Relaxed crystal structures

Y3PbC (Pm-3m), relaxed in r2SCAN:
{"group": "Pm-3m", "cell": {"a": 4.908}, "sites": [["Y", "3c", 0, 0.5, 0.5], ["Pb", "1a", 0, 0, 0], ["C", "1b", 0.5, 0.5, 0.5]]}

Y3TlC (Pm-3m), relaxed in r2SCAN:
{"group": "Pm-3m", "cell": {"a": 4.911}, "sites": [["Y", "3c", 0, 0.5, 0.5], ["Tl", "1a", 0, 0, 0], ["C", "1b", 0.5, 0.5, 0.5]]}

Sc3AlC (Pm-3m), relaxed in r2SCAN:
{"group": "Pm-3m", "cell": {"a": 4.506}, "sites": [["Sc", "3c", 0, 0.5, 0.5], ["Al", "1a", 0, 0, 0], ["C", "1b", 0.5, 0.5, 0.5]]}

TiRu3C (Pm-3m), relaxed in r2SCAN:
{"group": "Pm-3m", "cell": {"a": 4.004}, "sites": [["Ru", "3c", 0, 0.5, 0.5], ["Ti", "1a", 0, 0, 0], ["C", "1b", 0.5, 0.5, 0.5]]}

YRh3C (Pm-3m), relaxed in r2SCAN:
{"group": "Pm-3m", "cell": {"a": 4.153}, "sites": [["Rh", "3c", 0, 0.5, 0.5], ["Y", "1a", 0, 0, 0], ["C", "1b", 0.5, 0.5, 0.5]]}

ScRh3C (Pm-3m), relaxed in r2SCAN:
{"group": "Pm-3m", "cell": {"a": 4.074}, "sites": [["Rh", "3c", 0, 0.5, 0.5], ["Sc", "1a", 0, 0, 0], ["C", "1b", 0.5, 0.5, 0.5]]}

LaRh3C (Pm-3m), relaxed in r2SCAN:
{"group": "Pm-3m", "cell": {"a": 4.24}, "sites": [["Rh", "3c", 0, 0.5, 0.5], ["La", "1a", 0, 0, 0], ["C", "1b", 0.5, 0.5, 0.5]]}

Ru3SnC (Pm-3m), relaxed in r2SCAN:
{"group": "Pm-3m", "cell": {"a": 4.07}, "sites": [["Ru", "3c", 0, 0.5, 0.5], ["Sn", "1a", 0, 0, 0], ["C", "1b", 0.5, 0.5, 0.5]]}

YIr3C (Pm-3m), relaxed in r2SCAN:
{"group": "Pm-3m", "cell": {"a": 4.188}, "sites": [["Ir", "3c", 0, 0.5, 0.5], ["Y", "1a", 0, 0, 0], ["C", "1b", 0.5, 0.5, 0.5]]}

Sc3CdC (Pm-3m), relaxed in PBEsol:
{"group": "Pm-3m", "cell": {"a": 4.511}, "sites": [["Sc", "3c", 0, 0.5, 0.5], ["Cd", "1a", 0, 0, 0], ["C", "1b", 0.5, 0.5, 0.5]]}

ScRu3C (Pm-3m), relaxed in PBEsol:
{"group": "Pm-3m", "cell": {"a": 4.032}, "sites": [["Ru", "3c", 0, 0.5, 0.5], ["Sc", "1a", 0, 0, 0], ["C", "1b", 0.5, 0.5, 0.5]]}

Zr3CdC (Pm-3m), relaxed in PBEsol:
{"group": "Pm-3m", "cell": {"a": 4.523}, "sites": [["Zr", "3c", 0, 0.5, 0.5], ["Cd", "1a", 0, 0, 0], ["C", "1b", 0.5, 0.5, 0.5]]}

HfRu3C (Pm-3m), relaxed in PBEsol:
{"group": "Pm-3m", "cell": {"a": 4.039}, "sites": [["Ru", "3c", 0, 0.5, 0.5], ["Hf", "1a", 0, 0, 0], ["C", "1b", 0.5, 0.5, 0.5]]}

Sc3CSb (Pm-3m), relaxed in r2SCAN:
{"group": "Pm-3m", "cell": {"a": 4.518}, "sites": [["Sc", "3c", 0, 0.5, 0.5], ["Sb", "1a", 0, 0, 0], ["C", "1b", 0.5, 0.5, 0.5]]}

Sc3PbC (Pm-3m), relaxed in PBEsol:
{"group": "Pm-3m", "cell": {"a": 4.506}, "sites": [["Sc", "3c", 0, 0.5, 0.5], ["Pb", "1a", 0, 0, 0], ["C", "1b", 0.5, 0.5, 0.5]]}

Sc3CBi (Pm-3m), relaxed in r2SCAN:
{"group": "Pm-3m", "cell": {"a": 4.566}, "sites": [["Sc", "3c", 0, 0.5, 0.5], ["Bi", "1a", 0, 0, 0], ["C", "1b", 0.5, 0.5, 0.5]]}
